Relaxed crystal structures

Tl4Te3S8 (R-3m), relaxed in PBE:
{"group": "R-3m", "cell": {"a": 8.128, "c": 21.08}, "sites": [["Tl", "3a", 0, 0, 0], ["Tl", "9e", 0.5, 0, 0], ["Te", "9d", 0.5, 0, 0.5], ["S", "6c", 0, 0, 0.2372], ["S", "18h", 0.5054, 0.4946, 0.2331]]}

Tl4Te3S8 (R32), relaxed in PBE:
{"group": "R32", "cell": {"a": 8.479, "c": 21.609}, "sites": [["Tl", "3a", 0, 0, 0], ["Tl", "9d", 0.4873, 0, 0], ["Te", "9e", 0.5465, 0, 0.5], ["S", "6c", 0, 0, 0.2298], ["S", "18f", 0.0044, 0.5472, 0.76]]}

Tl3Ag5Te4 (Pm), relaxed in PBE:
{"group": "Pm", "cell": {"a": 9.14, "b": 4.719, "c": 8.14, "beta": 86.44}, "sites": [["Ag", "1a", 0.985, 0, 0.78], ["Tl", "1a", 0.5054, 0, 0.7374], ["Tl", "1b", -0.0208, 0.5, 0.2171], ["Tl", "1b", 0.4596, 0.5, 0.0806], ["Ag", "1a", 0.2265, 0, -0.0211], ["Ag", "1a", 0.571, 0, 0.3506], ["Ag", "1b", 0.7882, 0.5, 0.8273], ["Ag", "1b", 0.3627, 0.5, 0.4765], ["Te", "1a", 0.7586, 0, 0.0347], ["Te", "1a", 0.254, 0, 0.315], ["Te", "1b", 0.1667, 0.5, 0.7698], ["Te", "1b", 0.6866, 0.5, 0.5057]]}

Ag7Tl3Te4 (Pm), relaxed in PBE:
{"group": "Pm", "cell": {"a": 10.26, "b": 4.865, "c": 7.548, "beta": 86.53}, "sites": [["Ag", "1a", 0.822, 0, 0.757], ["Ag", "1a", 0.099, 0, 0.787], ["Ag", "1a", 0.9924, 0, 0.454], ["Tl", "1a", 0.483, 0, 0.879], ["Tl", "1b", 0.1417, 0.5, 0.4787], ["Tl", "1b", 0.6262, 0.5, 0.1682], ["Ag", "1a", 0.2072, 0, 0.1589], ["Ag", "1a", 0.6935, 0, 0.4228], ["Ag", "1b", 0.9353, 0.5, 0.9059], ["Ag", "1b", 0.4099, 0.5, 0.6189], ["Te", "1a", 0.8826, 0, 0.1309], ["Te", "1a", 0.4104, 0, 0.4086], ["Te", "1b", 0.2287, 0.5, 0.9325], ["Te", "1b", 0.691, 0.5, 0.6582]]}

Tl5Ag9Te6 (P312), relaxed in PBE:
{"group": "P312", "cell": {"a": 8.451, "c": 9.292}, "sites": [["Tl", "1a", 0, 0, 0], ["Tl", "1b", 0, 0, 0.5], ["Tl", "1c", "1/3", "2/3", 0], ["Tl", "1d", "1/3", "2/3", 0.5], ["Tl", "1e", "2/3", "1/3", 0], ["Ag", "3k", 0.5559, 0.4441, 0.5], ["Ag", "6l", 0.0063, 0.3327, 0.2359], ["Te", "6l", 0.3352, 0.0038, 0.7532]]}

TlSi2Te (P-3m1), relaxed in PBE:
{"group": "P-3m1", "cell": {"a": 4.062, "c": 16.08}, "sites": [["Si", "2c", 0, 0, 0.0737], ["Si", "2d", "1/3", "2/3", 0.1182], ["Te", "2d", "1/3", "2/3", 0.2761], ["Tl", "2d", "2/3", "1/3", 0.4004]]}

Tl3Ag5Te4 (R3m), relaxed in PBE:
{"group": "R3m", "cell": {"a": 9.665, "c": 12.855}, "sites": [["Tl", "9b", 0.1386, 0.8614, 0.3333], ["Te", "9b", 0.8321, 0.1679, 0.1484], ["Te", "3a", 0, 0, 0.5295], ["Ag", "3a", 0, 0, 0.1124], ["Ag", "9b", 0.8319, 0.1681, 0.9221], ["Ag", "3a", 0, 0, 0.8747]]}

TlAgTe (P-62m), relaxed in PBE:
{"group": "P-62m", "cell": {"a": 7.478, "c": 5.28}, "sites": [["Tl", "3g", 0.55, 0, 0.5], ["Ag", "3f", 0.231, 0, 0], ["Te", "1b", 0, 0, 0.5], ["Te", "2c", "1/3", "2/3", 0]]}

Tl2GeTe5 (I4/mcm), relaxed in PBE:
{"group": "I4/mcm", "cell": {"a": 8.532, "c": 15.057}, "sites": [["Tl", "4a", 0, 0, 0.25], ["Tl", "4c", 0, 0, 0], ["Ge", "4b", 0, 0.5, 0.25], ["Te", "4d", 0, 0.5, 0], ["Te", "16l", 0.1763, 0.6763, 0.1426]]}
